Relaxed structures: Sr3Nb2O7

One point defect at a time was put into Sr3Nb2O7: O vacancy (site 1 of 3); Nb vacancy; Nb interstitial. The perfect cell has 24 atoms. Its lattice was held, and the atoms relaxed.

A neutral O vacancy (site 1 of 3) in Sr3Nb2O7 (I4/mmm), 24-atom cell, relaxed in r2SCAN:
{"group": "Cmmm", "cell": {"a": 5.688, "b": 20.744, "c": 5.688}, "sites": [["Nb", "4i", 0, 0.4022, 0], ["Nb", "4j", 0, 0.0955, 0.5], ["O", "2b", 0, 0.5, 0], ["O", "4i", 0, 0.3025, 0], ["O", "4j", 0, 0.197, 0.5], ["O", "16r", 0.2494, 0.0961, 0.2506], ["Sr", "2a", 0, 0, 0], ["Sr", "2c", 0, 0.5, 0.5], ["Sr", "4i", 0, 0.186, 0], ["Sr", "4j", 0, 0.3136, 0.5]]}

A neutral O vacancy (site 1 of 3) in Sr3Nb2O7 (I4/mmm), 24-atom cell, relaxed in PBEsol:
{"group": "Cmmm", "cell": {"a": 5.663, "b": 20.593, "c": 5.663}, "sites": [["Nb", "4i", 0, 0.402, 0], ["Nb", "4j", 0, 0.0964, 0.5], ["O", "2b", 0, 0.5, 0], ["O", "4i", 0, 0.3019, 0], ["O", "4j", 0, 0.1973, 0.5], ["O", "16r", 0.2493, 0.0963, 0.2508], ["Sr", "2a", 0, 0, 0], ["Sr", "2c", 0, 0.5, 0.5], ["Sr", "4i", 0, 0.1858, 0], ["Sr", "4j", 0, 0.3139, 0.5]]}

A neutral O vacancy (site 1 of 3) in Sr3Nb2O7 (I4/mmm), 24-atom cell, relaxed in r2SCAN+D3(BJ)-ATM:
{"group": "Cmmm", "cell": {"a": 5.678, "b": 20.699, "c": 5.678}, "sites": [["Nb", "4i", 0, 0.4021, 0], ["Nb", "4j", 0, 0.0951, 0.5], ["O", "2b", 0, 0.5, 0], ["O", "4i", 0, 0.3024, 0], ["O", "4j", 0, 0.1969, 0.5], ["O", "16r", 0.2495, 0.096, 0.2505], ["Sr", "2a", 0, 0, 0], ["Sr", "2c", 0, 0.5, 0.5], ["Sr", "4i", 0, 0.1859, 0], ["Sr", "4j", 0, 0.3135, 0.5]]}

A neutral Nb vacancy in Sr3Nb2O7 (I4/mmm), 24-atom cell, relaxed in r2SCAN:
23
Lattice="-4.0222 -4.0222 0 -4.0222 4.0222 0 2.0111 -2.0111 -10.372" pbc="T T T"
O -4.022 0 -10.25
O 0 0 -10.169
Nb 0 0 -8.361
O -2 -4.014 -8.266
O -4.014 -2 -8.266
O -0.008 -2.022 -8.266
Nb -4.022 0 -8.336
O -2.022 -0.008 -8.266
Sr -2.011 -2.011 -6.489
Sr -2.011 2.011 -6.496
O -4.022 0 -6.337
O 0 0 -6.295
O -2.011 2.011 -4.275
O -2.011 -2.011 -4.112
Sr -4.022 0 -3.753
Sr 0 0 -3.768
Nb -2.011 -2.011 -2.161
O -3.924 -2.009 -1.957
O -2.013 -0.098 -1.957
O -6.031 0.098 -1.957
O -4.12 2.009 -1.957
Sr -4.022 0 -0.364
Sr 0 0 -0.376

A neutral Nb vacancy in Sr3Nb2O7 (I4/mmm), 24-atom cell, relaxed in PBEsol:
23
Lattice="-4.0044 -4.0044 0 -4.0044 4.0044 0 2.0022 -2.0022 -10.2963" pbc="T T T"
O -4.004 0 -10.186
O 0 0 -10.109
Nb -4.004 0 -8.27
Nb 0 0 -8.296
O -1.992 -3.996 -8.199
O -3.996 -1.992 -8.199
O -0.009 -2.012 -8.199
O -2.012 -0.009 -8.199
Sr -2.002 -2.002 -6.448
Sr -2.002 2.002 -6.445
O -4.004 0 -6.275
O 0 0 -6.236
O -2.002 2.002 -4.24
O -2.002 -2.002 -4.092
Sr -4.004 0 -3.732
Sr 0 0 -3.745
Nb -2.002 -2.002 -2.145
O -3.916 -2 -1.942
O -2.004 -0.089 -1.942
O -6.005 0.089 -1.942
O -4.093 2 -1.942
Sr -4.004 0 -0.372
Sr 0 0 -0.383

A neutral Nb vacancy in Sr3Nb2O7 (I4/mmm), 24-atom cell, relaxed in r2SCAN+D3(BJ)-ATM:
23
Lattice="-4.0149 -4.0149 0 -4.0149 4.0149 0 2.0074 -2.0074 -10.3495" pbc="T T T"
O -4.015 0 -10.232
O 0 0 -10.154
O -1.997 -4.007 -8.251
O -4.007 -1.997 -8.251
O -0.008 -2.018 -8.251
Nb -4.015 0 -8.319
O -2.018 -0.008 -8.251
Nb 0 0 -8.346
Sr -2.007 -2.007 -6.474
Sr -2.007 2.007 -6.479
O -4.015 0 -6.321
O 0 0 -6.28
O -2.007 2.007 -4.261
O -2.007 -2.007 -4.105
Sr 0 0 -3.758
Sr -4.015 0 -3.744
Nb -2.007 -2.007 -2.154
O -3.92 -2.006 -1.952
O -2.009 -0.094 -1.952
O -6.02 0.094 -1.952
O -4.109 2.006 -1.952
Sr -4.015 0 -0.359
Sr 0 0 -0.37

A neutral Nb interstitial in Sr3Nb2O7 (I4/mmm), 24-atom cell, relaxed in r2SCAN:
{"group": "C222", "cell": {"a": 5.688, "b": 20.744, "c": 5.688}, "sites": [["Nb", "2b", 0, 0.5, 0], ["Nb", "8l", 0.2446, 0.3455, 0.2438], ["O", "4g", 0, 0.1474, 0], ["O", "4g", 0, 0.3418, 0], ["O", "4h", 0, 0.1543, 0.5], ["O", "4h", 0, 0.3398, 0.5], ["O", "4k", 0.25, 0.25, 0.237], ["O", "8l", 0.212, 0.4483, 0.2703], ["Sr", "4k", 0.25, 0.25, 0.7471], ["Sr", "8l", 0.2329, 0.0717, 0.7088]]}

A neutral Nb interstitial in Sr3Nb2O7 (I4/mmm), 24-atom cell, relaxed in PBEsol:
{"group": "C222", "cell": {"a": 5.663, "b": 20.593, "c": 5.663}, "sites": [["Nb", "2b", 0, 0.5, 0], ["Nb", "8l", 0.2458, 0.3461, 0.2412], ["O", "4g", 0, 0.1433, 0], ["O", "4g", 0, 0.3461, 0], ["O", "4h", 0, 0.1585, 0.5], ["O", "4h", 0, 0.3372, 0.5], ["O", "4k", 0.25, 0.25, 0.2209], ["O", "8l", 0.1855, 0.4502, 0.2646], ["Sr", "4k", 0.25, 0.25, 0.7442], ["Sr", "8l", 0.2383, 0.0744, 0.6932]]}

A neutral Nb interstitial in Sr3Nb2O7 (I4/mmm), 24-atom cell, relaxed in r2SCAN+D3(BJ)-ATM:
{"group": "C222", "cell": {"a": 5.678, "b": 20.699, "c": 5.678}, "sites": [["Nb", "2b", 0, 0.5, 0], ["Nb", "8l", 0.2447, 0.3456, 0.244], ["O", "4g", 0, 0.1476, 0], ["O", "4g", 0, 0.3417, 0], ["O", "4h", 0, 0.1544, 0.5], ["O", "4h", 0, 0.3401, 0.5], ["O", "4k", 0.25, 0.25, 0.2376], ["O", "8l", 0.2147, 0.4485, 0.2701], ["Sr", "4k", 0.25, 0.25, 0.7473], ["Sr", "8l", 0.2319, 0.0716, 0.7096]]}
